Relaxed surfaces of Si19GeC20 (Pm)

Miller indices refer to the conventional cell with roughly a = 5.3 Å, b = 3.1 Å, c = 25.3 Å, beta = 90.0°. A slab's termination, or an adsorbate's site, needn't be the most stable one. Unless it was free, the lattice is the bulk crystal's, which may come from another functional.

A (100) slab (40 C, 2 Ge and 38 Si atoms), relaxed in r2SCAN+rVV10 with the first 30 atoms held:
80
Lattice="3.0804 0 0 0 25.2657 0 0 0 23.6806" pbc="T T F"
Si 0 2.522 10.509
C 0 4.42 10.51
Ge 0 7.6 10.503
C 0 9.57 10.505
Si 0 12.67 10.507
C 0 14.56 10.507
Si 0 17.705 10.507
C 0 19.594 10.507
Si 0 22.742 10.507
C 0 24.636 10.507
Si 1.54 15.189 11.395
C 1.54 17.084 11.395
C 0 1.889 12.285
Si 0 5.042 12.293
C 0 6.938 12.334
Si 0 10.149 12.292
C 0 12.047 12.289
Si 0 20.221 12.285
C 0 22.116 12.285
Si 0 25.262 12.285
Si 1.54 2.515 13.173
C 1.54 4.405 13.173
Si 1.54 7.587 13.178
C 1.54 9.499 13.175
Si 1.54 12.675 13.174
C 1.54 14.563 13.173
Si 1.54 17.704 13.174
C 1.54 19.593 13.174
Si 1.54 22.742 13.175
C 1.54 24.636 13.175
C 0 6.897 7.03
C 0 1.811 7.068
C 0 12.008 7.071
C 0 21.977 7.081
Si 0 0.092 7.203
Si 0 5.177 7.193
Si 0 10.289 7.199
Si 0 20.255 7.173
Si 1.54 7.563 7.739
Si 1.54 12.745 7.71
C 1.54 19.405 7.716
Si 1.54 2.473 7.776
C 1.54 4.362 7.795
C 1.54 9.462 7.803
Si 1.54 22.659 7.784
C 1.54 24.548 7.801
C 1.54 14.601 7.905
Si 1.54 17.529 7.93
Si 0 15.141 8.693
C 0 17.03 8.76
Si 1.54 0.017 9.643
C 1.54 1.902 9.631
Si 1.54 5.059 9.629
C 1.54 6.931 9.56
Si 1.54 10.205 9.621
C 1.54 12.08 9.628
Si 1.54 20.229 9.649
C 1.54 22.108 9.622
Si 0 15.241 14.021
C 0 17.082 14.049
C 1.54 1.817 14.996
Si 1.54 4.973 15.023
C 1.54 6.862 14.985
Si 1.54 10.086 15.001
C 1.54 11.998 14.989
Si 1.54 20.161 15.037
C 1.54 22.052 14.973
Si 1.54 25.188 15.032
Si 0 2.613 15.6
Si 0 22.822 15.608
C 0 4.336 15.748
Ge 0 7.694 15.715
Si 0 12.674 15.667
C 0 9.515 15.767
C 0 19.564 15.771
C 0 24.551 15.752
C 0 14.471 15.934
Si 0 17.771 15.936
Si 1.54 15.305 16.529
C 1.54 17.008 16.574

A (100) slab (40 C, 2 Ge and 38 Si atoms), relaxed in r2SCAN+rVV10 with the first 31 atoms held:
80
Lattice="3.0804 0 0 0 25.2657 0 0 0 23.7293" pbc="T T F"
C 0 6.938 9.714
Si 1.54 2.515 10.554
C 1.54 4.405 10.553
Si 1.54 7.587 10.558
C 1.54 9.499 10.555
Si 1.54 12.675 10.554
C 1.54 14.563 10.554
Si 1.54 17.704 10.555
C 1.54 19.593 10.555
Si 1.54 22.742 10.555
C 1.54 24.636 10.556
Si 0 15.189 11.444
C 0 17.084 11.444
Si 1.54 -0.002 12.334
C 1.54 1.893 12.335
Si 1.54 5.034 12.327
C 1.54 6.914 12.285
Si 1.54 10.164 12.326
C 1.54 12.056 12.329
Si 1.54 20.221 12.333
C 1.54 22.115 12.334
Si 0 2.522 13.225
C 0 4.42 13.226
Ge 0 7.6 13.219
C 0 9.57 13.221
Si 0 12.67 13.223
C 0 14.56 13.223
Si 0 17.704 13.222
C 0 19.593 13.223
Si 0 22.742 13.223
C 0 24.636 13.223
C 1.54 6.836 6.994
C 1.54 1.809 7.12
C 1.54 12.065 7.101
C 1.54 21.978 7.127
Si 1.54 5.132 7.235
Si 1.54 10.351 7.234
Si 1.54 20.256 7.217
Si 1.54 0.09 7.252
Si 0 2.464 7.836
Ge 0 7.574 7.763
C 0 9.538 7.835
Si 0 12.776 7.758
C 0 19.407 7.759
Si 0 22.658 7.831
C 0 24.545 7.849
C 0 4.35 7.863
C 0 14.626 7.96
Si 0 17.534 7.979
Si 1.54 15.156 8.748
C 1.54 17.041 8.81
Si 0 0.011 9.692
C 0 1.891 9.682
Si 0 5.062 9.696
Si 0 10.184 9.679
C 0 12.069 9.684
Si 0 20.229 9.697
C 0 22.108 9.67
Si 1.54 15.242 14.071
C 1.54 17.083 14.097
C 0 1.813 15.043
C 0 22.053 15.021
Si 0 4.974 15.095
Si 0 10.07 15.061
C 0 11.99 15.057
Si 0 20.162 15.085
Si 0 25.186 15.078
C 0 6.874 15.153
Si 1.54 2.604 15.651
Si 1.54 7.703 15.701
Si 1.54 12.683 15.712
Si 1.54 22.821 15.656
C 1.54 4.324 15.803
C 1.54 9.441 15.793
C 1.54 19.566 15.819
C 1.54 24.55 15.8
C 1.54 14.478 15.98
Si 1.54 17.774 15.985
Si 0 15.309 16.578
C 0 17.013 16.623

A (010) slab (80 C, 4 Ge and 76 Si atoms), relaxed in r2SCAN+rVV10 with the first 80 atoms held:
160
Lattice="5.3351 0 0 0.0015 25.2657 0 0 0 24.6815" pbc="T T F"
Si 4.447 0.001 10.03
C 2.668 0.629 10.03
Si 2.668 2.524 10.03
C 4.446 3.15 10.03
Si 4.446 5.045 10.03
C 2.668 5.672 10.03
Si 2.668 7.562 10.03
C 0.889 8.181 10.03
Si 0.889 10.076 10.03
C 2.667 10.703 10.03
Si 2.667 12.591 10.03
C 4.442 13.21 10.03
Si 4.439 15.101 10.03
C 2.669 15.767 10.03
Si 2.672 17.678 10.03
C 4.398 18.351 10.03
Si 4.441 20.232 10.03
C 2.667 20.86 10.03
Si 2.668 22.75 10.03
C 4.448 23.372 10.03
Si 1.778 0.004 11.571
C 0 0.63 11.571
Si 0 2.524 11.571
C 1.779 3.15 11.571
Si 1.778 5.045 11.571
C 0 5.672 11.571
Si 5.335 7.561 11.571
C 3.557 8.182 11.571
Si 3.557 10.077 11.571
C 0.001 10.706 11.571
Si 0 12.596 11.571
C 1.783 13.219 11.571
Si 1.785 15.117 11.571
C 5.334 15.695 11.571
Ge 5.332 17.665 11.571
C 1.828 18.328 11.571
Si 1.787 20.224 11.571
C 0.004 20.846 11.571
Si 0.003 22.744 11.571
C 1.779 23.376 11.571
Si 4.447 0.001 13.111
C 2.668 0.629 13.111
Si 2.668 2.524 13.111
C 4.446 3.15 13.111
Si 4.446 5.045 13.111
C 2.668 5.672 13.111
Si 2.668 7.562 13.111
C 0.889 8.181 13.111
Si 0.889 10.076 13.111
C 2.667 10.703 13.111
Si 2.667 12.591 13.111
C 4.442 13.21 13.111
Si 4.439 15.101 13.111
C 2.669 15.767 13.111
Si 2.672 17.678 13.111
C 4.398 18.351 13.111
Si 4.441 20.232 13.111
C 2.667 20.86 13.111
Si 2.668 22.75 13.111
C 4.448 23.372 13.111
Si 1.778 0.004 14.651
C 0 0.63 14.651
Si 0 2.524 14.651
C 1.779 3.15 14.651
Si 1.778 5.045 14.651
C 0 5.672 14.651
Si 5.335 7.561 14.651
C 3.557 8.182 14.651
Si 3.557 10.077 14.651
C 0.001 10.706 14.651
Si 0 12.596 14.651
C 1.783 13.219 14.651
Si 1.785 15.117 14.651
C 5.334 15.695 14.651
Ge 5.332 17.665 14.651
C 1.828 18.328 14.651
Si 1.787 20.224 14.651
C 0.004 20.846 14.651
Si 0.003 22.744 14.651
C 1.779 23.376 14.651
C 2.677 5.715 6.933
C 2.657 10.74 6.931
C 4.403 18.423 6.871
C 2.693 0.716 6.996
C 4.425 3.237 6.998
C 0.922 8.253 7.02
C 4.401 13.282 7.01
C 2.703 15.855 6.999
C 2.689 20.945 6.99
C 4.424 23.459 6.997
Si 2.848 17.598 7.124
Si 4.273 20.148 7.132
Si 2.835 2.451 7.159
Si 4.267 4.966 7.189
Si 2.498 7.453 7.16
Si 1.075 9.985 7.203
Si 2.831 12.476 7.164
Si 4.263 15.017 7.166
Si 2.834 22.675 7.164
Si 4.281 25.192 7.165
Si 1.777 0.027 8.447
Si 0.001 2.548 8.447
Si 1.785 5.06 8.428
Si 3.549 10.089 8.428
Si 1.789 15.144 8.445
Ge 0.002 17.691 8.407
Si 1.788 20.246 8.442
Si 0.001 22.762 8.444
C 0.021 0.661 8.477
C 1.76 3.177 8.478
C 0.022 5.704 8.481
Si 5.331 7.578 8.459
C 3.573 8.208 8.466
C 5.312 10.736 8.478
Si 0.002 12.615 8.454
C 1.763 13.251 8.461
C 0.021 15.728 8.469
C 1.819 18.355 8.46
C 0.019 20.862 8.464
C 1.756 23.404 8.476
Si 4.447 0.026 16.236
C 2.689 0.66 16.205
Si 2.669 2.548 16.235
C 4.428 3.178 16.203
C 2.69 5.705 16.201
Si 2.664 7.58 16.223
C 0.906 8.208 16.216
C 2.645 10.731 16.202
Si 2.673 12.606 16.219
C 4.424 13.243 16.219
Si 4.44 15.13 16.246
C 2.685 15.796 16.215
Si 4.441 20.25 16.244
C 2.689 20.887 16.206
Si 2.67 22.773 16.234
C 4.429 23.402 16.206
Si 4.453 5.06 16.253
Si 0.882 10.09 16.254
Si 2.661 17.702 16.253
C 4.382 18.371 16.252
Si 0.168 2.452 17.522
Si 1.6 4.966 17.492
Si 5.167 7.453 17.522
Si 3.745 9.987 17.479
Si 0.166 12.483 17.517
Si 1.611 15.018 17.508
Si 1.622 20.146 17.522
Si 0.173 22.667 17.517
Si 1.613 25.194 17.518
Ge 0.121 17.597 17.65
C 0.025 0.718 17.686
C 1.758 3.237 17.683
C 0.009 5.715 17.749
C 3.592 8.255 17.662
C 1.744 13.282 17.656
C 0.014 15.772 17.721
C 1.802 18.415 17.724
C 0.033 20.935 17.688
C 1.757 23.462 17.686
C 5.327 10.746 17.75

A (011) slab (80 C, 4 Ge and 76 Si atoms), relaxed in r2SCAN+rVV10 with the first 68 atoms held:
160
Lattice="5.3351 0 0 0.0015 25.4528 0 0 0 27.4302" pbc="T T F"
Si 0 2.132 11.233
Si 4.439 14.804 11.226
C 1.779 2.754 11.309
C 2.669 15.465 11.307
Si 1.778 4.635 11.538
Si 2.672 17.362 11.538
C 0 5.258 11.614
C 4.398 18.03 11.62
Si 0 7.133 11.843
Si 4.441 19.897 11.847
C 3.557 7.749 11.918
C 2.667 20.521 11.923
Si 3.557 9.63 12.147
C 0.001 10.254 12.223
Si 2.668 22.397 12.152
C 4.448 23.014 12.227
C 2.668 0.066 12.533
Si 0 12.13 12.452
C 1.783 12.749 12.527
Si 4.448 24.895 12.457
Si 2.668 1.946 12.762
C 4.446 2.568 12.838
Si 1.785 14.633 12.757
C 5.334 15.207 12.827
Si 4.446 4.448 13.067
C 2.668 5.072 13.143
Ge 5.332 17.163 13.066
C 1.828 17.82 13.146
Si 2.668 6.947 13.372
C 0.889 7.562 13.447
Si 1.787 19.702 13.375
C 0.004 20.32 13.45
Si 0.889 9.443 13.676
Si 0.003 22.204 13.68
C 2.667 10.065 13.752
C 1.779 22.832 13.757
Si 2.667 11.939 13.98
Si 1.78 24.711 13.986
C 4.442 12.553 14.055
C 0.001 25.332 14.062
Si 0 1.76 14.291
Si 4.439 14.431 14.284
C 1.779 2.381 14.367
C 2.669 15.092 14.365
Si 1.778 4.262 14.596
Si 2.672 16.989 14.596
C 0 4.885 14.672
C 4.398 17.657 14.677
Si 0 6.76 14.9
Si 4.441 19.524 14.905
C 3.557 7.376 14.976
C 2.667 20.148 14.981
Si 3.557 9.257 15.205
Si 2.668 22.024 15.21
C 0.001 9.881 15.281
C 4.448 22.641 15.285
Si 0 11.757 15.51
Si 4.448 24.522 15.514
C 1.783 12.376 15.585
C 2.67 25.146 15.59
Si 2.668 1.573 15.82
Si 1.785 14.26 15.815
C 4.446 2.195 15.896
C 5.334 14.834 15.885
Si 4.446 4.075 16.125
Ge 5.332 16.79 16.123
C 2.668 4.699 16.201
C 1.828 17.448 16.204
Ge 5.136 18.489 6.514
C 1.702 18.69 7.064
Si 1.674 20.4 7.414
C 0.015 21.115 7.359
Si 0.153 22.836 7.744
C 1.744 23.636 7.697
C 0.021 0.701 7.997
Si 1.603 25.343 8.077
C 1.759 3.203 8.307
Si 0.17 2.406 8.375
C 0.008 5.672 8.544
Si 2.631 18.169 8.459
C 4.403 18.426 8.459
Si 1.597 4.899 8.71
Si 4.454 20.292 8.767
C 3.587 8.183 8.933
C 2.692 20.93 8.878
Si 5.163 7.374 8.98
Si 2.669 22.803 9.064
C 5.321 10.668 9.152
C 4.432 23.41 9.151
Si 3.742 9.882 9.329
Si 4.447 25.296 9.354
C 2.684 0.46 9.463
C 1.75 13.16 9.547
Si 0.165 12.369 9.595
Si 2.667 2.346 9.662
C 4.427 2.964 9.769
C 5.305 15.609 9.802
Si 4.453 4.844 9.95
Si 1.559 14.859 9.942
Ge 5.293 17.492 9.934
C 2.69 5.474 10.079
C 1.806 18.192 10.09
Si 2.663 7.343 10.284
Si 1.774 20.095 10.339
C 0.903 7.961 10.366
C 5.333 20.699 10.397
Si 0.877 9.837 10.556
Si 0.008 22.585 10.631
C 2.641 10.459 10.688
C 1.786 23.206 10.704
Si 2.668 12.324 10.895
Si 1.774 25.087 10.94
C 5.325 0.247 11.003
C 4.422 12.941 10.991
Si 2.657 6.576 16.417
C 0.877 7.195 16.494
Si 1.795 19.338 16.478
C 0.027 19.958 16.528
Si 0.89 9.079 16.722
C 2.67 9.697 16.814
Si 0.005 21.843 16.785
C 1.759 22.483 16.831
Si 2.682 11.578 17.042
C 4.456 12.181 17.112
Si 1.779 24.357 17.091
C 0.022 24.987 17.136
Si 0.001 1.408 17.396
C 1.76 2.034 17.439
Si 4.487 14.061 17.364
C 2.701 14.74 17.392
Si 2.85 16.557 17.453
Si 1.784 3.9 17.718
C 0.022 4.545 17.741
C 4.392 17.349 17.742
Si 4.274 19.089 17.751
Si 5.325 6.407 17.987
C 2.689 19.856 18.005
Si 2.835 21.597 18.045
C 3.568 7.032 18.053
Si 3.552 8.901 18.32
C 5.316 9.553 18.345
C 4.424 22.356 18.303
Si 4.28 24.099 18.348
Si 0.024 11.425 18.64
C 2.695 24.865 18.612
Si 2.838 1.155 18.66
C 1.791 12.08 18.695
C 4.425 1.918 18.916
Si 4.264 3.66 18.934
Si 1.83 14.041 18.948
C 0.031 14.39 18.948
C 2.675 4.373 19.278
Si 2.493 6.129 19.259
C 0.916 6.904 19.496
Si 1.068 8.648 19.518
C 2.646 9.368 19.871
Si 2.858 11.118 19.879
Si 4.322 13.57 20.129
C 4.45 11.819 20.21
C 2.892 14.594 20.348

A (010) slab (120 C, 6 Ge and 114 Si atoms), relaxed in r2SCAN+rVV10 with the first 80 atoms held:
240
Lattice="5.3351 0 0 0.0015 25.2657 0 0 0 30.8423" pbc="T T F"
Si 4.447 0.001 13.111
C 2.668 0.629 13.111
Si 2.668 2.524 13.111
C 4.446 3.15 13.111
Si 4.446 5.045 13.111
C 2.668 5.672 13.111
Si 2.668 7.562 13.111
C 0.889 8.181 13.111
Si 0.889 10.076 13.111
C 2.667 10.703 13.111
Si 2.667 12.591 13.111
C 4.442 13.21 13.111
Si 4.439 15.101 13.111
C 2.669 15.767 13.111
Si 2.672 17.678 13.111
C 4.398 18.351 13.111
Si 4.441 20.232 13.111
C 2.667 20.86 13.111
Si 2.668 22.75 13.111
C 4.448 23.372 13.111
Si 1.778 0.004 14.651
C 0 0.63 14.651
Si 0 2.524 14.651
C 1.779 3.15 14.651
Si 1.778 5.045 14.651
C 0 5.672 14.651
Si 5.335 7.561 14.651
C 3.557 8.182 14.651
Si 3.557 10.077 14.651
C 0.001 10.706 14.651
Si 0 12.596 14.651
C 1.783 13.219 14.651
Si 1.785 15.117 14.651
C 5.334 15.695 14.651
Ge 5.332 17.665 14.651
C 1.828 18.328 14.651
Si 1.787 20.224 14.651
C 0.004 20.846 14.651
Si 0.003 22.744 14.651
C 1.779 23.376 14.651
Si 4.447 0.001 16.191
C 2.668 0.629 16.191
Si 2.668 2.524 16.191
C 4.446 3.15 16.191
Si 4.446 5.045 16.191
C 2.668 5.672 16.191
Si 2.668 7.562 16.191
C 0.889 8.181 16.191
Si 0.889 10.076 16.191
C 2.667 10.703 16.191
Si 2.667 12.591 16.191
C 4.442 13.21 16.191
Si 4.439 15.101 16.191
C 2.669 15.767 16.191
Si 2.672 17.678 16.191
C 4.398 18.351 16.191
Si 4.441 20.232 16.191
C 2.667 20.86 16.191
Si 2.668 22.75 16.191
C 4.448 23.372 16.191
Si 1.778 0.004 17.731
C 0 0.63 17.731
Si 0 2.524 17.731
C 1.779 3.15 17.731
Si 1.778 5.045 17.731
C 0 5.672 17.731
Si 5.335 7.561 17.731
C 3.557 8.182 17.731
Si 3.557 10.077 17.731
C 0.001 10.706 17.731
Si 0 12.596 17.731
C 1.783 13.219 17.731
Si 1.785 15.117 17.731
C 5.334 15.695 17.731
Ge 5.332 17.665 17.731
C 1.828 18.328 17.731
Si 1.787 20.224 17.731
C 0.004 20.846 17.731
Si 0.003 22.744 17.731
C 1.779 23.376 17.731
C 4.408 18.425 6.843
C 2.673 5.712 6.938
C 2.657 10.733 6.932
C 2.69 0.717 7.004
C 4.427 3.237 7.008
C 0.915 8.25 7.03
C 4.406 13.274 7.011
C 2.709 15.852 6.995
C 2.688 20.949 6.985
C 4.426 23.463 6.999
Si 2.857 17.596 7.108
Si 4.271 20.148 7.121
Si 2.838 2.45 7.17
Si 4.262 4.966 7.201
Si 2.492 7.451 7.169
Si 1.075 9.981 7.213
Si 2.836 12.469 7.168
Si 4.266 15.008 7.163
Si 2.837 22.677 7.168
Si 4.279 25.194 7.174
Si 1.779 5.057 8.43
Si 3.551 10.085 8.428
Si 1.792 15.14 8.44
Ge 0.012 17.685 8.373
C 1.825 18.354 8.441
Si 1.784 20.245 8.432
Si 0.005 22.76 8.442
Si 1.774 0.026 8.452
C 0.017 0.66 8.487
Si 0.004 2.547 8.455
C 1.763 3.174 8.489
C 0.017 5.701 8.494
Si 5.323 7.577 8.469
C 3.565 8.203 8.476
C 5.314 10.733 8.488
Si 0.008 12.612 8.459
C 1.77 13.246 8.464
C 0.024 15.725 8.462
C 0.015 20.862 8.455
C 1.76 23.403 8.482
Si 4.442 -0.001 10.043
C 2.662 0.627 10.037
Si 2.674 2.522 10.045
C 4.454 3.15 10.04
Si 4.442 5.043 10.048
C 2.659 5.67 10.026
Si 2.654 7.558 10.046
C 0.876 8.184 10.044
Si 0.889 10.076 10.049
C 2.672 10.702 10.023
Si 2.678 12.59 10.04
C 4.453 13.216 10.033
Si 4.44 15.109 10.032
C 2.664 15.767 10.026
Si 2.679 17.678 10.014
C 4.414 18.345 9.981
Si 4.435 20.228 10.021
C 2.656 20.856 10.023
Si 2.671 22.748 10.039
C 4.455 23.366 10.031
Ge 5.331 17.673 11.548
Si 1.779 0.004 11.571
C 0.003 0.63 11.574
Si 0 2.525 11.572
C 1.776 3.152 11.575
Si 1.78 5.046 11.568
C 0.002 5.676 11.576
Si 5.334 7.563 11.576
C 3.557 8.186 11.571
Si 3.554 10.081 11.566
C 5.332 10.713 11.575
Si 0 12.601 11.571
C 1.782 13.224 11.567
Si 1.788 15.124 11.566
C 0.002 15.702 11.568
C 1.832 18.328 11.558
Si 1.789 20.225 11.564
C 0.003 20.841 11.563
Si 0.001 22.743 11.568
C 1.777 23.375 11.572
Si 4.448 0.002 19.271
C 2.672 0.63 19.268
Si 2.668 2.525 19.27
C 4.444 3.153 19.267
Si 4.448 5.046 19.275
C 2.67 5.676 19.266
Si 2.667 7.562 19.266
C 0.89 8.185 19.271
Si 0.887 10.079 19.276
C 2.663 10.709 19.266
Si 2.668 12.596 19.268
C 4.442 13.215 19.274
Si 4.442 15.11 19.282
C 2.669 15.771 19.276
Si 2.668 17.683 19.286
C 4.4 18.349 19.294
Si 4.443 20.232 19.28
C 2.668 20.858 19.275
Si 2.667 22.75 19.273
C 4.447 23.371 19.271
Si 1.774 0.002 20.799
C 5.329 0.629 20.805
Si 0.007 2.523 20.797
C 1.788 3.15 20.802
Si 1.775 5.043 20.794
C 5.328 5.669 20.816
Si 5.323 7.556 20.796
C 3.545 8.183 20.797
Si 3.56 10.075 20.791
C 0.007 10.704 20.819
Si 0.011 12.595 20.801
C 1.794 13.222 20.803
Si 1.782 15.12 20.81
C 5.327 15.697 20.831
C 1.837 18.325 20.838
Si 1.784 20.222 20.813
C 5.33 20.838 20.821
Si 0.008 22.74 20.805
C 1.787 23.373 20.809
Ge 5.334 17.668 20.851
C 2.687 5.703 22.349
C 2.648 10.726 22.349
Si 4.445 0.026 22.391
C 2.687 0.66 22.355
Si 2.673 2.547 22.388
C 4.432 3.176 22.353
Si 4.448 5.057 22.412
Si 2.658 7.578 22.373
C 0.898 8.203 22.366
Si 0.885 10.084 22.413
Si 2.677 12.602 22.371
C 4.429 13.237 22.376
Si 4.439 15.125 22.419
C 2.684 15.793 22.383
Si 2.664 17.699 22.436
C 4.382 18.372 22.443
Si 4.437 20.25 22.418
C 2.685 20.887 22.371
Si 2.673 22.772 22.395
C 4.433 23.402 22.361
Si 1.597 4.966 23.641
Si 3.746 9.983 23.628
Si 0.171 2.452 23.672
Si 5.161 7.451 23.673
Si 0.169 12.475 23.672
Si 1.611 15.009 23.672
Si 1.619 20.148 23.69
Si 0.176 22.671 23.675
Si 1.612 25.196 23.669
C 0.024 0.719 23.839
C 1.761 3.237 23.834
C 3.586 8.252 23.811
C 1.747 13.274 23.81
Ge 0.124 17.593 23.836
C 1.761 23.465 23.843
C 0.006 5.713 23.905
C 5.329 10.738 23.908
C 0.016 15.766 23.893
C 1.802 18.417 23.904
C 0.032 20.941 23.856
